Relaxed surfaces of ZrNi2Ge (Pnma)

Miller indices refer to the conventional cell with roughly a = 6.8 Å, b = 6.5 Å, c = 5.1 Å. A slab's termination, or an adsorbate's site, needn't be the most stable one. Unless it was free, the lattice is the bulk crystal's, which may come from another functional.

A (101) slab (12 Ge, 24 Ni and 12 Zr atoms), relaxed in r2SCAN:
48
Lattice="6.3588 0 0 0 8.709 0 0 0 26.5361" pbc="T T F"
Zr 4.769 6.837 7.77
Ge 1.59 5.773 7.877
Zr 1.59 2.926 8.126
Ni 3.599 0.589 8.158
Ni 5.94 0.589 8.158
Ge 4.769 2.639 8.606
Ni 3.497 4.6 8.915
Ni 6.042 4.6 8.915
Ge 1.59 0.334 9.178
Ni 0.323 7.106 9.517
Ni 2.856 7.106 9.517
Ni 0.319 2.254 10.251
Ni 2.861 2.254 10.251
Zr 4.769 0.243 10.376
Ge 4.769 6.018 10.354
Zr 1.59 5.093 10.763
Zr 4.769 3.562 11.589
Zr 1.59 8.555 11.972
Ge 1.59 2.721 12.173
Ni 3.503 6.508 12.191
Ni 6.035 6.508 12.191
Ni 3.503 1.555 12.901
Ni 6.035 1.555 12.901
Ge 4.769 8.323 13.089
Ge 1.59 6.134 13.447
Ni 0.324 4.193 13.635
Ni 2.856 4.193 13.635
Ni 0.324 7.949 14.345
Ni 2.855 7.949 14.345
Ge 4.769 3.027 14.363
Zr 4.769 5.902 14.564
Zr 1.59 2.186 14.947
Zr 4.769 0.655 15.773
Zr 1.59 5.505 16.16
Ge 1.59 8.439 16.182
Ni 3.498 3.494 16.285
Ni 6.04 3.494 16.285
Ni 3.502 7.351 17.019
Ni 6.036 7.351 17.019
Ge 4.769 5.414 17.358
Ni 0.317 1.148 17.621
Ni 2.862 1.148 17.621
Ge 1.59 3.109 17.93
Zr 4.769 2.822 18.41
Ni 0.419 5.159 18.379
Ni 2.76 5.159 18.379
Ge 4.769 8.684 18.659
Zr 1.59 7.62 18.767

A (101) slab with H2O added as an adsorbate (12 Ge, 2 H, 24 Ni, 1 O and 12 Zr atoms), relaxed in r2SCAN with the first 24 atoms held:
51
Lattice="6.3588 0 0 0 8.709 0 0 0 26.5361" pbc="T T F"
Zr 4.769 6.837 6.52
Ge 1.59 5.773 6.627
Ni 3.599 0.589 6.908
Ni 5.94 0.589 6.908
Zr 1.59 2.926 6.876
Ge 4.769 2.639 7.356
Ni 3.497 4.6 7.665
Ni 6.042 4.6 7.665
Ge 1.59 0.334 7.928
Ni 0.323 7.106 8.267
Ni 2.856 7.106 8.267
Ni 0.319 2.254 9.001
Ni 2.861 2.254 9.001
Zr 4.769 0.243 9.126
Ge 4.769 6.018 9.104
Zr 1.59 5.093 9.513
Zr 4.769 3.562 10.339
Zr 1.59 8.555 10.722
Ge 1.59 2.721 10.923
Ni 3.503 6.508 10.941
Ni 6.035 6.508 10.941
Ni 3.503 1.555 11.651
Ni 6.035 1.555 11.651
Ge 4.769 8.323 11.839
Ge 1.59 6.133 12.192
Ni 0.325 4.19 12.388
Ni 2.855 4.192 12.39
Ge 4.769 3.027 13.113
Ni 2.856 7.949 13.098
Ni 0.329 7.955 13.085
Zr 4.774 5.903 13.322
Zr 1.592 2.172 13.694
Zr 4.789 0.648 14.527
Zr 1.593 5.498 14.901
Ge 1.572 8.419 14.941
Ni 3.493 3.488 15.031
Ni 6.037 3.494 15.033
Ni 3.532 7.335 15.679
Ni 6.054 7.347 15.827
Ge 4.772 5.414 16.118
Ni 2.844 1.148 16.333
Ni 0.299 1.121 16.407
Ge 1.578 3.092 16.668
Zr 4.761 2.823 17.146
Ni 0.425 5.126 17.112
Ni 2.759 5.155 17.126
Ge 4.686 8.675 17.408
Zr 1.67 7.615 17.56
H 6.078 7.992 19.333
O 0.603 7.631 19.608
H 0.422 6.727 19.902

A (101) slab with NH3 added as an adsorbate (12 Ge, 3 H, 1 N, 24 Ni and 12 Zr atoms), relaxed in r2SCAN with the first 24 atoms held:
52
Lattice="6.3588 0 0 0 8.709 0 0 0 26.5361" pbc="T T F"
Zr 4.769 6.837 6.52
Ge 1.59 5.773 6.627
Ni 3.599 0.589 6.908
Ni 5.94 0.589 6.908
Zr 1.59 2.926 6.876
Ge 4.769 2.639 7.356
Ni 3.497 4.6 7.665
Ni 6.042 4.6 7.665
Ge 1.59 0.334 7.928
Ni 0.323 7.106 8.267
Ni 2.856 7.106 8.267
Ni 0.319 2.254 9.001
Ni 2.861 2.254 9.001
Zr 4.769 0.243 9.126
Ge 4.769 6.018 9.104
Zr 1.59 5.093 9.513
Zr 4.769 3.562 10.339
Zr 1.59 8.555 10.722
Ge 1.59 2.721 10.923
Ni 3.503 6.508 10.941
Ni 6.035 6.508 10.941
Ni 3.503 1.555 11.651
Ni 6.035 1.555 11.651
Ge 4.769 8.323 11.839
Ge 1.59 6.134 12.193
Ni 0.325 4.19 12.389
Ni 2.856 4.192 12.389
Ge 4.77 3.028 13.112
Ni 0.33 7.956 13.083
Ni 2.856 7.951 13.097
Zr 4.771 5.904 13.321
Zr 1.596 2.174 13.697
Zr 4.791 0.651 14.525
Zr 1.584 5.495 14.903
Ge 1.574 8.42 14.938
Ni 3.494 3.497 15.028
Ni 6.039 3.492 15.036
Ni 3.531 7.338 15.695
Ni 6.051 7.358 15.824
Ge 4.792 5.416 16.12
Ni 2.85 1.154 16.328
Ni 0.303 1.134 16.398
Ge 1.579 3.101 16.675
Zr 4.755 2.822 17.145
Ni 2.777 5.145 17.117
Ni 0.441 5.161 17.147
Ge 4.71 8.685 17.411
Zr 1.682 7.61 17.55
H 1.707 0.578 19.844
N 1.27 8.373 19.767
H 0.26 8.511 19.809
H 1.56 7.808 20.556

A (201) slab (12 Ge, 24 Ni and 12 Zr atoms), relaxed in r2SCAN:
48
Lattice="6.3588 0 0 0 12.3778 0 0 0 23.4625" pbc="T T F"
Ni 3.62 1.722 7.621
Ni 5.918 1.722 7.621
Ge 1.59 0.944 8.13
Ge 4.769 10.095 8.321
Zr 1.59 3.72 8.362
Ni 0.329 11.462 8.508
Ni 2.85 11.462 8.508
Ge 4.769 3.375 8.772
Zr 1.59 9.22 8.834
Ge 1.59 6.487 9.003
Zr 4.769 7.463 9.223
Zr 4.769 0.482 9.57
Ni 3.471 5.064 9.677
Ni 6.067 5.064 9.677
Ni 0.319 2.347 10.069
Ni 2.86 2.347 10.069
Ni 3.527 9.875 10.417
Ni 6.012 9.875 10.417
Zr 1.59 12.01 10.876
Ni 0.324 7.34 11.034
Ni 2.855 7.34 11.034
Ge 4.769 5.952 11.484
Zr 1.59 5.021 11.624
Ge 1.59 9.245 11.61
Zr 4.769 3.191 11.838
Ge 4.769 11.344 11.852
Ge 1.59 2.259 11.978
Ni 3.504 0.871 12.428
Ni 6.034 0.871 12.428
Zr 4.769 8.579 12.586
Ni 0.347 10.714 13.045
Ni 2.832 10.714 13.045
Ni 3.499 5.864 13.393
Ni 6.039 5.864 13.393
Ni 0.291 3.147 13.785
Ni 2.888 3.147 13.785
Zr 1.59 7.729 13.893
Zr 1.59 0.748 14.239
Ge 4.769 1.724 14.46
Zr 4.769 11.369 14.628
Ge 1.59 4.836 14.691
Ni 3.509 9.126 14.955
Ni 6.029 9.126 14.955
Zr 4.769 4.491 15.1
Ge 1.59 10.494 15.142
Ge 4.769 7.267 15.333
Ni 0.441 6.489 15.842
Ni 2.739 6.489 15.842

A (201) slab with H2O added as an adsorbate (12 Ge, 2 H, 24 Ni, 1 O and 12 Zr atoms), relaxed in r2SCAN with the first 24 atoms held:
51
Lattice="6.3588 0 0 0 12.3778 0 0 0 23.4625" pbc="T T F"
Ni 3.62 1.722 6.371
Ni 5.918 1.722 6.371
Ge 1.59 0.944 6.88
Zr 1.59 3.72 7.112
Ge 4.769 10.095 7.071
Ni 0.329 11.462 7.258
Ni 2.85 11.462 7.258
Ge 4.769 3.375 7.522
Zr 1.59 9.22 7.584
Ge 1.59 6.487 7.753
Zr 4.769 7.463 7.973
Zr 4.769 0.482 8.32
Ni 3.471 5.064 8.427
Ni 6.067 5.064 8.427
Ni 0.319 2.347 8.819
Ni 2.86 2.347 8.819
Ni 3.527 9.875 9.167
Ni 6.012 9.875 9.167
Zr 1.59 12.01 9.626
Ni 0.324 7.34 9.784
Ni 2.855 7.34 9.784
Ge 4.769 5.952 10.234
Zr 1.59 5.021 10.374
Ge 1.59 9.245 10.36
Zr 4.768 3.191 10.606
Ge 4.769 11.324 10.623
Ge 1.594 2.254 10.739
Ni 3.507 0.855 11.206
Ni 6.03 0.858 11.187
Zr 4.77 8.549 11.39
Ni 0.33 10.679 11.832
Ni 2.84 10.677 11.82
Ni 3.494 5.859 12.12
Ni 6.048 5.853 12.118
Ni 0.303 3.14 12.55
Ni 2.884 3.126 12.562
Zr 1.588 7.726 12.577
Zr 1.576 0.706 12.979
Ge 4.786 1.762 13.222
Ge 1.596 4.855 13.425
Zr 4.758 11.353 13.46
Ni 3.53 8.984 13.737
Ni 6.019 8.99 13.736
Zr 4.773 4.639 13.874
Ge 1.604 10.418 13.873
Ni 0.386 6.558 14.478
Ni 2.803 6.561 14.475
Ge 4.774 7.474 14.997
O 4.911 11.27 15.796
H 4.791 10.315 15.952
H 5.812 11.467 16.086

A (201) slab with NH3 added as an adsorbate (12 Ge, 3 H, 1 N, 24 Ni and 12 Zr atoms), relaxed in r2SCAN with the first 24 atoms held:
52
Lattice="6.3588 0 0 0 12.3778 0 0 0 23.4625" pbc="T T F"
Ni 3.62 1.722 6.371
Ni 5.918 1.722 6.371
Ge 1.59 0.944 6.88
Zr 1.59 3.72 7.112
Ge 4.769 10.095 7.071
Ni 0.329 11.462 7.258
Ni 2.85 11.462 7.258
Ge 4.769 3.375 7.522
Zr 1.59 9.22 7.584
Ge 1.59 6.487 7.753
Zr 4.769 7.463 7.973
Zr 4.769 0.482 8.32
Ni 3.471 5.064 8.427
Ni 6.067 5.064 8.427
Ni 0.319 2.347 8.819
Ni 2.86 2.347 8.819
Ni 3.527 9.875 9.167
Ni 6.012 9.875 9.167
Zr 1.59 12.01 9.626
Ni 0.324 7.34 9.784
Ni 2.855 7.34 9.784
Ge 4.769 5.952 10.234
Zr 1.59 5.021 10.374
Ge 1.59 9.245 10.36
Zr 4.769 3.191 10.605
Ge 4.772 11.324 10.627
Ge 1.591 2.256 10.738
Ni 3.509 0.857 11.193
Ni 6.03 0.858 11.193
Zr 4.771 8.547 11.39
Ni 0.338 10.68 11.828
Ni 2.844 10.676 11.82
Ni 3.492 5.859 12.118
Ni 6.048 5.859 12.118
Ni 0.301 3.134 12.555
Ni 2.88 3.133 12.556
Zr 1.59 7.727 12.579
Zr 1.59 0.703 12.971
Ge 4.77 1.763 13.22
Ge 1.591 4.856 13.424
Zr 4.765 11.346 13.477
Ni 3.53 8.989 13.731
Ni 6.016 8.996 13.737
Zr 4.77 4.64 13.869
Ge 1.6 10.422 13.874
Ni 0.386 6.558 14.48
Ni 2.8 6.558 14.479
Ge 4.773 7.474 14.98
N 4.793 11.438 15.87
H 4.077 10.816 16.232
H 5.687 11.091 16.203
H 4.645 12.365 16.253

A (110) slab (8 Ge, 16 Ni and 8 Zr atoms), relaxed in r2SCAN:
32
Lattice="5.0781 0 0 0 9.5128 0 0 0 23.2322" pbc="T T F"
Ge 3.174 6.636 7.354
Ni 4.542 8.415 7.773
Ge 0.699 0.805 8.118
Zr 3.207 1.886 8.131
Ni 2.826 4.432 8.169
Ni 0.686 3.157 8.41
Zr 0.674 5.997 8.359
Ni 2.062 8.431 8.538
Ni 2.966 6.312 9.86
Ge 4.266 4.307 9.985
Ni 1.955 0.846 10.244
Zr 4.36 8.764 10.205
Ni 4.6 1.863 10.299
Zr 1.759 3.524 10.75
Ni 0.545 6.051 10.964
Ge 1.821 8.054 11.048
Ge 3.257 1.459 12.184
Ni 4.533 3.461 12.268
Zr 3.319 5.988 12.482
Ni 0.479 7.65 12.933
Zr 0.718 0.749 13.027
Ni 3.123 8.667 12.988
Ge 0.812 5.206 13.247
Ni 2.112 3.201 13.372
Ni 3.016 1.082 14.694
Ni 4.392 6.356 14.822
Zr 4.404 3.516 14.873
Ni 2.253 5.081 15.063
Zr 1.871 7.627 15.101
Ge 4.38 8.708 15.114
Ni 0.536 1.098 15.459
Ge 1.904 2.877 15.878

A (110) slab with H2O added as an adsorbate (16 Ge, 2 H, 32 Ni, 1 O and 16 Zr atoms), relaxed in r2SCAN with the first 32 atoms held:
67
Lattice="-10.1563 0 0 -5.0781 -9.5128 0 0 0 23.2322" pbc="T T F"
Ge -6.982 -2.877 6.104
Ge -1.904 -2.877 6.104
Ni -10.692 -1.098 6.523
Ni -5.614 -1.098 6.523
Ge -14.536 -8.708 6.868
Ge -9.458 -8.708 6.868
Zr -12.027 -7.627 6.881
Zr -6.949 -7.627 6.881
Ni -12.409 -5.081 6.919
Ni -7.331 -5.081 6.919
Zr -9.482 -3.516 7.109
Zr -4.404 -3.516 7.109
Ni -9.47 -6.356 7.16
Ni -4.392 -6.356 7.16
Ni -8.094 -1.082 7.288
Ni -3.016 -1.082 7.288
Ni -7.19 -3.201 8.61
Ni -2.112 -3.201 8.61
Ge -10.968 -5.206 8.735
Ge -5.89 -5.206 8.735
Ni -13.279 -8.667 8.994
Ni -8.201 -8.667 8.994
Ni -10.635 -7.65 9.049
Ni -5.557 -7.65 9.049
Zr -5.796 -0.749 8.955
Zr -0.718 -0.749 8.955
Zr -8.398 -5.988 9.5
Zr -3.319 -5.988 9.5
Ni -9.611 -3.461 9.714
Ni -4.533 -3.461 9.714
Ge -8.335 -1.459 9.798
Ge -3.257 -1.459 9.798
Ge -11.967 -8.045 10.935
Ge -6.896 -8.044 10.933
Ni -10.698 -6.042 11.016
Ni -5.62 -6.046 11.018
Zr -11.915 -3.516 11.238
Zr -6.832 -3.524 11.232
Ni -9.684 -1.864 11.678
Ni -4.599 -1.87 11.69
Ni -7.031 -0.842 11.722
Ni -1.968 -0.838 11.729
Zr -14.506 -8.754 11.756
Zr -9.423 -8.784 11.753
Ge -9.341 -4.302 12.002
Ge -4.261 -4.305 11.999
Ni -13.127 -6.316 12.122
Ni -8.058 -6.32 12.13
Ni -12.223 -8.439 13.438
Ni -7.123 -8.421 13.428
Zr -10.828 -6.001 13.623
Zr -5.749 -6.003 13.625
Ni -10.843 -3.176 13.586
Ni -5.745 -3.174 13.585
Ni -7.893 -4.441 13.817
Ni -2.83 -4.445 13.821
Zr -8.265 -1.896 13.838
Ge -5.756 -0.808 13.818
Ge -0.672 -0.821 13.776
Zr -3.195 -1.927 13.965
Ni -9.638 -8.385 14.175
Ni -4.54 -8.425 14.2
Ge -13.329 -6.65 14.633
Ge -8.243 -6.648 14.65
O -3.087 -1.228 16.176
H -3.311 -0.281 16.168
H -2.186 -1.283 16.52

A (110) slab with NH3 added as an adsorbate (16 Ge, 3 H, 1 N, 32 Ni and 16 Zr atoms), relaxed in r2SCAN with the first 32 atoms held:
68
Lattice="-10.1563 0 0 -5.0781 -9.5128 0 0 0 23.2322" pbc="T T F"
Ge -6.982 -2.877 6.104
Ge -1.904 -2.877 6.104
Ni -10.692 -1.098 6.523
Ni -5.614 -1.098 6.523
Ge -14.536 -8.708 6.868
Ge -9.458 -8.708 6.868
Zr -12.027 -7.627 6.881
Zr -6.949 -7.627 6.881
Ni -12.409 -5.081 6.919
Ni -7.331 -5.081 6.919
Zr -9.482 -3.516 7.109
Zr -4.404 -3.516 7.109
Ni -9.47 -6.356 7.16
Ni -4.392 -6.356 7.16
Ni -8.094 -1.082 7.288
Ni -3.016 -1.082 7.288
Ni -7.19 -3.201 8.61
Ni -2.112 -3.201 8.61
Ge -10.968 -5.206 8.735
Ge -5.89 -5.206 8.735
Ni -13.279 -8.667 8.994
Ni -8.201 -8.667 8.994
Ni -10.635 -7.65 9.049
Ni -5.557 -7.65 9.049
Zr -5.796 -0.749 8.955
Zr -0.718 -0.749 8.955
Zr -8.398 -5.988 9.5
Zr -3.319 -5.988 9.5
Ni -9.611 -3.461 9.714
Ni -4.533 -3.461 9.714
Ge -8.335 -1.459 9.798
Ge -3.257 -1.459 9.798
Ge -11.974 -8.042 10.933
Ge -6.891 -8.047 10.936
Ni -10.695 -6.046 11.019
Ni -5.622 -6.045 11.015
Zr -11.912 -3.526 11.232
Zr -6.835 -3.516 11.234
Ni -9.69 -1.868 11.681
Ni -4.605 -1.863 11.678
Ni -7.035 -0.834 11.725
Ni -1.958 -0.842 11.725
Zr -14.502 -8.782 11.757
Zr -9.432 -8.757 11.762
Ge -9.339 -4.3 12.001
Ge -4.263 -4.305 11.998
Ni -13.13 -6.316 12.13
Ni -8.052 -6.317 12.122
Ni -12.206 -8.418 13.431
Ni -7.146 -8.439 13.441
Zr -10.828 -6 13.624
Zr -5.747 -6.005 13.62
Ni -10.834 -3.171 13.584
Ni -5.757 -3.175 13.579
Ni -7.903 -4.448 13.819
Ni -2.822 -4.434 13.818
Zr -3.196 -1.886 13.836
Ge -5.768 -0.815 13.805
Ge -0.679 -0.808 13.817
Zr -8.274 -1.932 13.956
Ni -9.618 -8.426 14.205
Ni -4.556 -8.391 14.185
Ge -13.323 -6.639 14.646
Ge -8.252 -6.647 14.633
N -8.229 -1.508 16.293
H -8.001 -0.529 16.45
H -7.516 -2.073 16.743
H -9.117 -1.696 16.745
